Relaxed structures from a DFT study of these cases:
- the etch step (*Si)2SiF2 + F(g) → (*Si)SiF3 + *Si• (F• breaking the Si-Si back bond; once the site has reacted with 1 F2) on Si(100)-(2×1), with one F on each dimer atom
- the etch step F(g) → F (on its neighbour Si), with the surface's Si-Si parted (the first reaction of F• near the Si-Si back bond of (*Si)2SiF2; once the site has reacted with 1 F2) on Si(100)-(2×1), with one F on each dimer atom

They can include metastable forms and reference structures, such as a clean host or a free molecule. Learned potentials proposed many of the starting structures, and made any amorphous part.

A slab (F11H16Si56, net moment 1 μB), relaxed in r2SCAN+rVV10 with the first 32 atoms held:
83
Lattice="10.8715 0 0 0 10.8715 0 0 0 25" pbc="T T F"
H 0.806 0.806 6.004
H 6.24 0.804 6
H 1.912 1.912 6.004
H 7.35 1.914 6
H 3.523 3.523 6.004
H 8.957 3.522 6
H 4.63 4.63 6.004
H 10.068 4.632 6
H 0.804 6.24 6
H 6.241 6.241 6.004
H 1.914 7.35 6
H 7.348 7.348 6.004
H 3.522 8.957 6
H 8.959 8.959 6.004
H 4.632 10.068 6
H 10.066 10.066 6.004
Si 0 0 6.927
Si 5.436 0 6.927
Si 2.718 2.718 6.927
Si 8.154 2.718 6.927
Si 0 5.436 6.927
Si 5.436 5.436 6.927
Si 2.718 8.154 6.927
Si 8.154 8.154 6.927
Si 4.077 1.359 8.286
Si 9.513 1.359 8.286
Si 1.359 4.077 8.286
Si 6.795 4.077 8.286
Si 4.077 6.795 8.286
Si 9.513 6.795 8.286
Si 1.359 9.513 8.286
Si 6.795 9.513 8.286
Si 8.132 0.016 9.639
Si 5.462 2.698 9.649
Si 10.868 2.733 9.638
Si 8.154 5.42 9.643
Si 2.699 5.455 9.639
Si 0.028 8.132 9.646
Si 5.421 8.163 9.64
Si 2.735 10.857 9.645
Si 4.081 4.096 10.942
Si 9.515 9.515 10.923
Si 1.381 1.379 10.954
Si 9.509 4.075 11.028
Si 6.778 6.797 10.971
Si 4.078 9.499 11.046
Si 6.785 1.342 11.072
Si 1.369 6.783 11.072
Si 10.854 0.027 12.243
Si 2.771 2.731 12.292
Si 5.429 5.417 12.299
Si 8.173 8.149 12.264
Si 8.168 2.716 12.416
Si 10.857 5.417 12.423
Si 2.727 8.161 12.448
Si 5.423 10.828 12.454
Si 9.541 1.301 13.724
Si 4.011 1.356 13.744
Si 1.386 3.996 13.683
Si 6.775 4.129 13.71
Si 9.496 6.849 13.721
Si 6.853 9.426 13.727
Si 1.281 9.591 13.688
Si 3.792 7.257 14.388
Si 2.174 0.489 14.949
Si 0.472 2.213 14.923
Si 7.732 5.886 14.926
Si 10.373 8.677 14.918
Si 8.655 10.348 14.92
Si 5.573 2.581 14.998
Si 6.062 7.604 15.014
Si 2.408 5.497 15.166
F 6.662 1.501 15.457
F 3.289 8.413 15.453
F 1.13 6.305 15.696
F 5.02 3.199 16.342
F 0.09 2.654 16.413
F 2.999 4.775 16.443
F 8.133 5.46 16.413
F 2.534 0.137 16.463
F 10.688 8.436 16.464
F 8.378 10.641 16.465
F 5.955 8.019 16.559

A slab (F11H16Si56, net moment 1 μB), relaxed in r2SCAN+rVV10 with the first 32 atoms held:
83
Lattice="10.8715 0 0 0 10.8715 0 0 0 25" pbc="T T F"
H 0.806 0.806 6.004
H 6.24 0.804 6
H 1.912 1.912 6.004
H 7.35 1.914 6
H 3.523 3.523 6.004
H 8.957 3.522 6
H 4.63 4.63 6.004
H 10.068 4.632 6
H 0.804 6.24 6
H 6.241 6.241 6.004
H 1.914 7.35 6
H 7.348 7.348 6.004
H 3.522 8.957 6
H 8.959 8.959 6.004
H 4.632 10.068 6
H 10.066 10.066 6.004
Si 0 0 6.927
Si 5.436 0 6.927
Si 2.718 2.718 6.927
Si 8.154 2.718 6.927
Si 0 5.436 6.927
Si 5.436 5.436 6.927
Si 2.718 8.154 6.927
Si 8.154 8.154 6.927
Si 4.077 1.359 8.286
Si 9.513 1.359 8.286
Si 1.359 4.077 8.286
Si 6.795 4.077 8.286
Si 4.077 6.795 8.286
Si 9.513 6.795 8.286
Si 1.359 9.513 8.286
Si 6.795 9.513 8.286
Si 2.734 -0.001 9.644
Si 8.138 0.022 9.639
Si 5.456 2.692 9.649
Si 10.862 2.732 9.641
Si 8.168 5.419 9.645
Si 2.699 5.454 9.639
Si 0.021 8.126 9.646
Si 5.421 8.158 9.638
Si 4.059 4.073 10.941
Si 9.51 9.51 10.924
Si 1.356 1.375 10.971
Si 9.526 4.076 11.046
Si 6.775 6.773 10.954
Si 4.079 9.517 11.029
Si 6.811 1.368 11.073
Si 1.371 6.784 11.072
Si 8.127 8.17 12.244
Si 2.738 2.723 12.297
Si 5.424 5.383 12.292
Si 0.004 10.852 12.264
Si 10.864 5.427 12.448
Si 2.737 8.167 12.422
Si 5.437 10.857 12.417
Si 8.197 2.73 12.454
Si 9.598 1.3 13.727
Si 4.024 1.379 13.712
Si 6.798 4.142 13.743
Si 4.158 6.768 13.683
Si 9.436 6.872 13.69
Si 1.304 9.528 13.721
Si 6.854 9.483 13.725
Si 0.899 4.359 14.385
Si 2.266 0.42 14.926
Si 7.665 5.978 14.95
Si 5.941 7.68 14.924
Si 10.349 8.652 14.919
Si 8.677 10.369 14.921
Si 0.548 2.09 15.014
Si 5.573 2.582 14.999
Si 2.657 5.745 15.164
F 6.652 1.492 15.457
F 10.615 4.86 15.45
F 1.846 7.021 15.692
F 4.956 3.136 16.342
F 2.694 0.019 16.413
F 3.377 5.155 16.444
F 5.5 8.061 16.414
F 8.017 5.617 16.463
F 10.591 8.339 16.465
F 8.385 10.647 16.466
F 0.133 2.202 16.559

A slab (F11H16Si56, net moment 1 μB), relaxed in r2SCAN+rVV10 with the first 32 atoms held:
83
Lattice="10.8715 0 0 0 10.8715 0 0 0 25" pbc="T T F"
H 0.806 0.806 6.004
H 6.24 0.804 6
H 1.912 1.912 6.004
H 7.35 1.914 6
H 3.523 3.523 6.004
H 8.957 3.522 6
H 4.63 4.63 6.004
H 10.068 4.632 6
H 0.804 6.24 6
H 6.241 6.241 6.004
H 1.914 7.35 6
H 7.348 7.348 6.004
H 3.522 8.957 6
H 8.959 8.959 6.004
H 4.632 10.068 6
H 10.066 10.066 6.004
Si 0 0 6.927
Si 5.436 0 6.927
Si 2.718 2.718 6.927
Si 8.154 2.718 6.927
Si 0 5.436 6.927
Si 5.436 5.436 6.927
Si 2.718 8.154 6.927
Si 8.154 8.154 6.927
Si 4.077 1.359 8.286
Si 9.513 1.359 8.286
Si 1.359 4.077 8.286
Si 6.795 4.077 8.286
Si 4.077 6.795 8.286
Si 9.513 6.795 8.286
Si 1.359 9.513 8.286
Si 6.795 9.513 8.286
Si 8.138 0.019 9.643
Si 5.463 2.7 9.64
Si 10.86 2.736 9.64
Si 2.699 5.46 9.644
Si 0.025 8.135 9.643
Si 5.423 8.155 9.645
Si 2.735 10.854 9.631
Si 8.144 5.429 9.657
Si 1.364 1.352 10.931
Si 4.072 4.069 10.924
Si 9.514 9.509 10.93
Si 9.52 4.091 11.039
Si 6.742 6.769 11
Si 4.084 9.513 11.03
Si 6.808 1.37 11.066
Si 1.375 6.809 11.073
Si 10.87 0.006 12.264
Si 2.742 2.711 12.254
Si 8.159 8.144 12.26
Si 8.187 2.737 12.442
Si 0.004 5.442 12.439
Si 5.362 5.378 12.357
Si 2.734 8.197 12.45
Si 5.443 10.854 12.418
Si 1.374 3.967 13.636
Si 9.594 1.335 13.736
Si 4.022 1.361 13.69
Si 6.79 4.132 13.743
Si 9.483 6.857 13.727
Si 6.899 9.508 13.705
Si 1.308 9.587 13.735
Si 4.134 6.823 13.777
Si 2.221 0.51 14.948
Si 0.531 2.239 14.947
Si 7.684 5.962 14.937
Si 6.017 7.718 14.905
Si 10.371 8.675 14.928
Si 8.687 10.401 14.932
Si 5.414 2.71 14.995
F 1.43 6.044 15.679
Si 2.913 6.604 15.762
F 6.349 1.751 15.859
F 4.519 3.547 16.009
F 2.732 8.129 16.153
F 0.129 2.645 16.44
F 8.047 5.582 16.449
F 5.633 8.083 16.42
F 2.634 0.159 16.452
F 10.7 8.321 16.453
F 8.338 10.714 16.459
F 3.624 5.88 16.954

A slab (F11H16Si56, net moment 1 μB), relaxed in r2SCAN+rVV10 with the first 32 atoms held:
83
Lattice="10.8715 0 0 0 10.8715 0 0 0 25" pbc="T T F"
H 0.806 0.806 6.004
H 6.24 0.804 6
H 1.912 1.912 6.004
H 7.35 1.914 6
H 3.523 3.523 6.004
H 8.958 3.522 6
H 4.63 4.63 6.004
H 10.068 4.632 6
H 0.804 6.24 6
H 6.241 6.241 6.004
H 7.348 7.348 6.004
H 1.914 7.35 6
H 3.522 8.958 6
H 8.959 8.959 6.004
H 4.632 10.068 6
H 10.066 10.066 6.004
Si 0 0 6.927
Si 5.436 0 6.927
Si 2.718 2.718 6.927
Si 8.154 2.718 6.927
Si 0 5.436 6.927
Si 5.436 5.436 6.927
Si 2.718 8.154 6.927
Si 8.154 8.154 6.927
Si 4.077 1.359 8.286
Si 9.513 1.359 8.286
Si 1.359 4.077 8.286
Si 6.795 4.077 8.286
Si 4.077 6.795 8.286
Si 9.513 6.795 8.286
Si 1.359 9.513 8.286
Si 6.795 9.513 8.286
Si 8.135 0.016 9.643
Si -0.001 2.731 9.645
Si 5.453 2.692 9.64
Si 8.171 5.419 9.63
Si 2.694 5.455 9.644
Si 0.019 8.129 9.643
Si 5.418 8.165 9.64
Si 2.726 0.01 9.657
Si 4.085 4.082 10.925
Si 6.802 6.79 10.931
Si 9.516 9.511 10.93
Si 1.385 1.412 11
Si 9.512 4.07 11.03
Si 4.063 9.505 11.04
Si 6.783 1.346 11.066
Si 1.345 6.78 11.074
Si 5.443 5.413 12.254
Si 8.147 8.155 12.264
Si 0.01 10.866 12.26
Si 8.171 2.711 12.418
Si 2.776 2.793 12.358
Si 2.713 8.149 12.439
Si 5.417 10.838 12.443
Si 10.829 5.421 12.45
Si 4.183 6.776 13.639
Si 9.517 1.254 13.704
Si 4.022 1.365 13.744
Si 6.791 4.133 13.689
Si 9.437 6.846 13.736
Si 6.818 9.43 13.736
Si 1.297 9.542 13.726
Si 1.33 4.02 13.778
Si 2.191 0.47 14.938
Si 0.434 2.137 14.905
Si 7.642 5.933 14.948
Si 5.912 7.622 14.946
Si 10.351 8.654 14.928
Si 8.624 10.338 14.931
Si 5.444 2.742 14.995
F 2.121 6.716 15.695
Si 1.551 5.236 15.767
F 6.404 1.807 15.859
F 4.607 3.637 16.01
F 0.025 5.423 16.153
F 2.571 0.107 16.449
F 0.066 2.521 16.418
F 5.507 8.024 16.44
F 7.994 5.519 16.451
F 10.706 8.326 16.453
F 8.311 10.689 16.458
F 2.265 4.512 16.957

A slab (F11H16Si56, net moment 1 μB), relaxed in r2SCAN+rVV10 with the first 32 atoms held:
83
Lattice="10.8715 0 0 0 10.8715 0 0 0 25" pbc="T T F"
H 0.806 0.806 6.004
H 6.24 0.804 6
H 1.912 1.912 6.004
H 7.35 1.914 6
H 3.523 3.523 6.004
H 8.957 3.522 6
H 4.63 4.63 6.004
H 10.068 4.632 6
H 0.804 6.24 6
H 6.241 6.241 6.004
H 1.914 7.35 6
H 7.348 7.348 6.004
H 3.522 8.957 6
H 8.959 8.959 6.004
H 4.632 10.068 6
H 10.066 10.066 6.004
Si 0 0 6.927
Si 5.436 0 6.927
Si 2.718 2.718 6.927
Si 8.154 2.718 6.927
Si 0 5.436 6.927
Si 5.436 5.436 6.927
Si 2.718 8.154 6.927
Si 8.154 8.154 6.927
Si 4.077 1.359 8.286
Si 9.513 1.359 8.286
Si 1.359 4.077 8.286
Si 6.795 4.077 8.286
Si 4.077 6.795 8.286
Si 9.513 6.795 8.286
Si 1.359 9.513 8.286
Si 6.795 9.513 8.286
Si 8.135 0.016 9.643
Si 5.454 2.691 9.64
Si 10.87 2.731 9.645
Si 8.171 5.418 9.631
Si 2.694 5.455 9.644
Si 0.018 8.129 9.643
Si 5.418 8.165 9.64
Si 2.725 0.01 9.657
Si 4.085 4.082 10.924
Si 6.802 6.79 10.931
Si 9.517 9.512 10.931
Si 1.385 1.412 11
Si 9.511 4.069 11.03
Si 4.063 9.505 11.039
Si 6.784 1.346 11.066
Si 1.345 6.779 11.073
Si 5.443 5.412 12.254
Si 8.148 8.156 12.264
Si 0.009 10.868 12.261
Si 8.171 2.711 12.419
Si 2.777 2.793 12.356
Si 10.828 5.42 12.449
Si 2.712 8.149 12.438
Si 5.417 10.838 12.442
Si 4.188 6.78 13.636
Si 9.517 1.255 13.708
Si 4.022 1.364 13.743
Si 6.791 4.132 13.691
Si 9.438 6.846 13.735
Si 6.819 9.431 13.736
Si 1.296 9.542 13.726
Si 1.33 4.019 13.775
Si 2.193 0.468 14.937
Si 0.438 2.137 14.906
Si 7.643 5.932 14.949
Si 5.915 7.622 14.948
Si 10.351 8.654 14.928
Si 8.626 10.337 14.933
Si 5.454 2.729 14.995
F 2.086 6.743 15.652
F 6.428 1.779 15.828
Si 1.55 5.251 15.754
F 4.633 3.604 16.038
F 0.028 5.413 16.162
F 2.574 0.106 16.448
F 0.079 2.522 16.422
F 5.508 8.025 16.441
F 7.995 5.52 16.452
F 10.701 8.325 16.454
F 8.316 10.681 16.462
F 2.301 4.561 16.941
